Relaxed structures from a DFT study of Ni on Pd's site in free-standing monolayer PdSe2 (pentagonal)

They can include metastable forms and reference structures, such as a clean host or a free molecule. Learned potentials proposed many of the starting structures, and made any amorphous part.

A slab (NiPd23Se48, charge -2, net moment 4 μB), relaxed in r2SCAN+rVV10:
72
Lattice="16.9274 11.692 0 -16.9274 11.692 0 0 0 18" pbc="T T F"
Se -0.114 1.402 7.808
Se 13.882 10.065 8.074
Se -6.84 13.05 8.1
Se -12.443 13.191 8.083
Se 10.026 7.238 8.205
Se -8.469 10.135 8.161
Se -8.472 16.022 8.178
Se -2.809 15.97 8.179
Se -1.28 18.94 8.187
Se -2.617 4.195 8.302
Se -6.857 7.169 8.272
Se -2.742 10.114 8.259
Se -1.162 13.073 8.335
Se -1.064 7.171 8.438
Se 8.403 10.187 8.378
Se 10.061 13.027 8.432
Se 8.481 15.985 8.413
Se 4.301 19.032 8.429
Se 4.395 7.246 8.478
Se -14.221 10.434 8.533
Ni -14.751 12.77 8.493
Se 4.376 13.12 8.519
Se 2.766 16.097 8.517
Se 2.798 4.301 8.646
Se 2.766 10.178 8.571
Pd -6.247 9.423 8.928
Pd -9.047 12.385 8.896
Pd -6.252 15.282 8.883
Pd -3.486 18.184 8.938
Pd -0.849 21.215 8.929
Pd -3.316 6.467 8.987
Pd 7.846 6.533 9.035
Pd -3.408 12.352 8.957
Pd -0.36 3.564 9.108
Pd 5.09 3.64 9.08
Pd -9.09 6.553 9.064
Pd 10.607 9.425 9.087
Pd -11.973 9.575 9.091
Pd -0.635 15.329 9.088
Pd 10.737 15.252 9.091
Pd -0.592 9.445 9.208
Pd 4.998 9.476 9.246
Pd 7.82 12.406 9.188
Pd 4.993 15.368 9.212
Pd 2.094 18.359 9.191
Pd 2.171 12.428 9.283
Pd 2.221 6.564 9.352
Pd 13.509 12.141 9.375
Se -5.64 11.661 9.634
Se -5.54 5.792 9.739
Se -4.033 8.71 9.687
Se -9.718 8.825 9.709
Se -11.294 11.81 9.674
Se 15.993 11.882 9.69
Se -9.592 14.601 9.715
Se -4.052 14.584 9.675
Se -5.687 17.494 9.684
Se -4.081 20.392 9.728
Se -3.911 2.84 9.81
Se -0.131 17.603 9.826
Se 1.356 20.641 9.842
Se 5.678 5.837 9.916
Se 7.244 8.745 9.883
Se 7.225 14.647 9.927
Se 5.619 17.625 9.868
Se 11.205 11.607 9.981
Se -0.061 11.708 9.961
Se 5.623 11.714 9.999
Se 1.533 14.676 9.992
Se 0.009 5.774 10.063
Se 1.579 8.79 10.116
Se 1.714 2.738 10.192

A slab (NiPd23Se48, charge -2, net moment 2 μB), relaxed in r2SCAN+rVV10:
72
Lattice="16.9274 11.692 0 -16.9274 11.692 0 0 0 18" pbc="T T F"
Se -1.227 1.375 8.161
Se -2.851 4.323 8.159
Se 2.828 4.329 8.172
Se -1.226 7.239 8.187
Se 4.441 7.251 8.23
Se -2.828 10.16 8.232
Se 2.805 10.171 8.233
Se 14.116 10.158 8.215
Se -1.218 13.085 8.227
Se 10.055 13.081 8.242
Se -2.819 16.013 8.245
Se -6.877 7.243 8.254
Se 10.056 7.235 8.254
Se -8.5 10.165 8.305
Se 8.446 10.17 8.284
Se -12.574 13.068 8.333
Se -6.879 13.086 8.265
Se 4.42 13.098 8.275
Se -8.502 16.009 8.285
Se 2.799 16.021 8.274
Se 8.436 16.023 8.269
Se -1.214 18.925 8.252
Se 4.401 18.966 8.331
Se -14.105 10.232 8.401
Pd -0.623 3.614 8.878
Pd 2.22 6.548 8.948
Pd 5.009 3.624 9.017
Pd -3.44 6.544 8.956
Pd -9.085 6.552 9.045
Pd 7.834 6.55 9.026
Pd -6.263 9.469 9.016
Pd -0.612 9.463 8.972
Pd 5.018 9.476 9.012
Pd 10.672 9.468 9.007
Ni -14.726 12.392 9
Pd -3.435 12.388 8.989
Pd 2.201 12.393 9.009
Pd 7.837 12.4 9.028
Pd 13.496 12.391 8.957
Pd -6.271 15.32 9.014
Pd -0.614 15.312 9.01
Pd 5.015 15.324 9.039
Pd 10.664 15.318 8.989
Pd -3.432 18.238 8.997
Pd -0.605 21.164 8.995
Pd -11.903 9.48 9.118
Pd -9.096 12.396 9.051
Pd 2.184 18.24 9.061
Se 1.58 2.86 9.594
Se -4.025 2.932 9.696
Se 0 5.819 9.667
Se -5.648 5.853 9.748
Se -4.036 8.763 9.737
Se 1.602 8.764 9.74
Se -16.875 11.722 9.668
Se -0.018 11.688 9.741
Se 11.281 11.704 9.749
Se -4.046 14.616 9.738
Se -4.023 20.472 9.736
Se 5.616 5.861 9.769
Se -9.675 8.773 9.841
Se 7.221 8.775 9.781
Se -11.302 11.718 9.84
Se -5.655 11.704 9.77
Se 5.621 11.703 9.792
Se -9.715 14.627 9.802
Se 1.6 14.616 9.786
Se 7.23 14.63 9.78
Se -0.035 17.537 9.789
Se -5.655 17.552 9.768
Se 5.629 17.551 9.814
Se 1.58 20.461 9.833

A slab (NiPd23Se48, charge -2), relaxed in HSE06:
72
Lattice="17.0428 11.6918 0 -17.0428 11.6918 0 0 0 17" pbc="T T F"
Se -1.235 1.387 7.745
Se 4.447 7.217 7.725
Se 10.131 7.232 7.714
Se -6.918 7.254 7.732
Se 8.538 10.15 7.678
Se 4.432 13.081 7.722
Se 10.135 13.078 7.673
Se 8.539 16.005 7.709
Se -2.851 4.324 7.78
Se -1.237 7.239 7.807
Se -8.518 10.163 7.769
Se -2.871 10.174 7.827
Se 2.824 10.169 7.796
Se 14.182 10.17 7.75
Se -6.923 13.072 7.78
Se -1.261 13.091 7.827
Se -8.516 15.976 7.768
Se -2.866 16.013 7.84
Se 2.836 16.023 7.825
Se -1.248 18.933 7.798
Se 4.433 18.966 7.774
Se 2.863 4.303 7.872
Se -14.193 10.277 7.926
Se -12.693 13.056 7.875
Pd 7.917 12.384 8.407
Pd 10.747 15.307 8.448
Pd -0.631 3.605 8.494
Pd -9.133 6.539 8.457
Pd 2.22 6.546 8.526
Pd 7.914 6.532 8.45
Pd -3.478 6.565 8.517
Pd -6.307 9.471 8.52
Pd -0.641 9.479 8.55
Pd 5.052 9.46 8.46
Pd 10.742 9.471 8.451
Ni -14.833 12.393 8.547
Pd -9.141 12.388 8.523
Pd 2.213 12.397 8.512
Pd 13.567 12.4 8.477
Pd -6.304 15.309 8.522
Pd 5.062 15.304 8.475
Pd -3.484 18.265 8.526
Pd 2.21 18.255 8.534
Pd -0.639 21.18 8.5
Pd 5.069 3.593 8.571
Pd -11.987 9.493 8.571
Pd -3.493 12.405 8.564
Pd -0.638 15.324 8.561
Se 1.561 2.819 9.196
Se -4.08 2.929 9.249
Se -5.698 5.842 9.192
Se 5.697 5.865 9.203
Se -9.745 8.761 9.233
Se 1.582 8.786 9.245
Se 7.302 8.771 9.16
Se -16.966 11.728 9.191
Se 5.7 11.704 9.162
Se 11.343 11.703 9.171
Se 7.309 14.606 9.168
Se -5.703 17.554 9.219
Se 5.689 17.554 9.194
Se -0.001 5.838 9.254
Se -4.095 8.777 9.295
Se -11.358 11.711 9.301
Se -5.708 11.695 9.272
Se -0.002 11.713 9.28
Se -9.726 14.614 9.279
Se -4.092 14.63 9.327
Se 1.587 14.623 9.256
Se -0.015 17.57 9.279
Se -4.088 20.497 9.25
Se 1.555 20.487 9.254

A slab (NiPd23Se48), relaxed in rev-vdW-DF2:
72
Lattice="17.0348 11.7633 0 -17.0348 11.7633 0 0 0 18" pbc="T T F"
Se -1.229 1.401 8.124
Se 2.848 4.335 8.201
Se -2.852 4.357 8.189
Se -1.233 7.285 8.234
Se 4.44 7.285 8.231
Se 10.117 7.285 8.239
Se 2.825 10.228 8.242
Se 8.508 10.229 8.231
Se 14.198 10.223 8.184
Se 4.435 13.176 8.238
Se 10.117 13.173 8.215
Se 8.505 16.118 8.237
Se -1.234 19.051 8.239
Se -6.922 7.295 8.252
Se -8.541 10.235 8.288
Se -2.85 10.229 8.256
Se -6.935 13.167 8.282
Se -1.239 13.169 8.261
Se -8.539 16.101 8.267
Se -2.85 16.107 8.251
Se 2.825 16.129 8.256
Se 4.434 19.087 8.268
Se -14.2 10.331 8.353
Se -12.685 13.141 8.354
Pd -0.619 3.623 8.916
Pd 13.593 12.465 8.944
Pd 5.038 3.636 9.038
Pd -9.145 6.59 9.024
Pd -3.46 6.585 8.997
Pd 2.215 6.566 8.992
Pd 7.891 6.585 9.013
Pd -6.307 9.529 9.035
Pd -0.622 9.52 9.017
Pd 5.053 9.527 9.003
Pd 10.739 9.53 8.988
Ni -14.82 12.469 8.999
Pd -3.466 12.468 9.029
Pd 2.214 12.469 9.016
Pd 7.895 12.47 8.998
Pd -6.309 15.408 9.033
Pd -0.624 15.411 9.025
Pd 5.051 15.417 9.011
Pd 10.736 15.408 8.988
Pd -3.461 18.352 9.004
Pd 2.214 18.372 9.027
Pd -0.609 21.302 8.965
Pd -11.988 9.551 9.088
Pd -9.163 12.472 9.064
Se 1.594 2.841 9.647
Se -16.954 11.798 9.644
Se -4.061 2.938 9.726
Se -0.006 5.846 9.747
Se 11.369 11.771 9.736
Se -4.063 20.602 9.746
Se -5.683 5.878 9.771
Se 5.663 5.883 9.774
Se -9.756 8.82 9.824
Se -4.076 8.819 9.788
Se 1.603 8.806 9.772
Se 7.28 8.828 9.772
Se -5.689 11.765 9.808
Se -0.007 11.76 9.793
Se 5.669 11.768 9.769
Se -9.77 14.713 9.823
Se -4.079 14.709 9.795
Se 1.603 14.711 9.79
Se 7.279 14.709 9.771
Se -5.686 17.654 9.782
Se -0.013 17.656 9.79
Se 5.661 17.655 9.786
Se 1.581 20.607 9.806
Se -11.379 11.774 9.876

A slab (NiPd23Se48, charge -1, net moment 1 μB), relaxed in rev-vdW-DF2:
72
Lattice="17.0348 11.7633 0 -17.0348 11.7633 0 0 0 18" pbc="T T F"
Se -1.255 1.39 8.14
Se 2.862 4.35 8.159
Se -2.879 4.354 8.161
Se -6.918 7.295 8.239
Se -1.253 7.29 8.193
Se 4.463 7.297 8.192
Se 10.13 7.289 8.237
Se -2.862 10.235 8.229
Se 2.838 10.236 8.226
Se 8.513 10.229 8.232
Se 14.189 10.223 8.214
Se -1.246 13.175 8.239
Se 10.122 13.171 8.229
Se -8.535 16.103 8.246
Se 8.502 16.117 8.237
Se -8.541 10.226 8.276
Se -12.673 13.139 8.341
Se -6.922 13.173 8.252
Se 4.447 13.18 8.255
Se -2.858 16.115 8.256
Se 2.833 16.127 8.284
Se -1.244 19.049 8.274
Se 4.427 19.088 8.319
Se -14.19 10.315 8.407
Pd -0.633 3.631 8.872
Pd 2.23 6.581 8.934
Pd 5.049 3.64 9.003
Pd -9.131 6.588 9.034
Pd -3.474 6.588 8.972
Pd 7.903 6.587 8.997
Pd -6.304 9.528 9.019
Pd -0.63 9.525 8.975
Pd 5.062 9.528 8.993
Pd 10.738 9.529 9.005
Ni -14.82 12.468 8.995
Pd -9.142 12.468 9.043
Pd -3.471 12.475 9.01
Pd 2.215 12.469 9.007
Pd 7.901 12.464 9.009
Pd 13.571 12.472 8.968
Pd -6.308 15.411 9.022
Pd -0.631 15.411 9.025
Pd 5.06 15.414 9.034
Pd 10.734 15.411 8.991
Pd -3.474 18.352 9.027
Pd -0.619 21.3 9
Pd -11.972 9.543 9.124
Pd 2.201 18.358 9.068
Se 1.586 2.859 9.583
Se -4.063 2.951 9.731
Se 0.003 5.848 9.679
Se 5.671 5.888 9.739
Se 1.596 8.809 9.724
Se -16.965 11.801 9.656
Se -5.686 5.882 9.767
Se -9.729 8.822 9.841
Se -4.072 8.821 9.772
Se 7.285 8.824 9.768
Se -5.693 11.765 9.788
Se -0.016 11.757 9.76
Se 5.675 11.765 9.779
Se 11.354 11.769 9.769
Se -9.764 14.714 9.8
Se -4.083 14.708 9.792
Se 1.594 14.704 9.787
Se 7.292 14.706 9.784
Se -0.03 17.645 9.819
Se -5.699 17.65 9.793
Se 5.681 17.651 9.811
Se -4.067 20.601 9.777
Se 1.571 20.592 9.837
Se -11.355 11.784 9.86
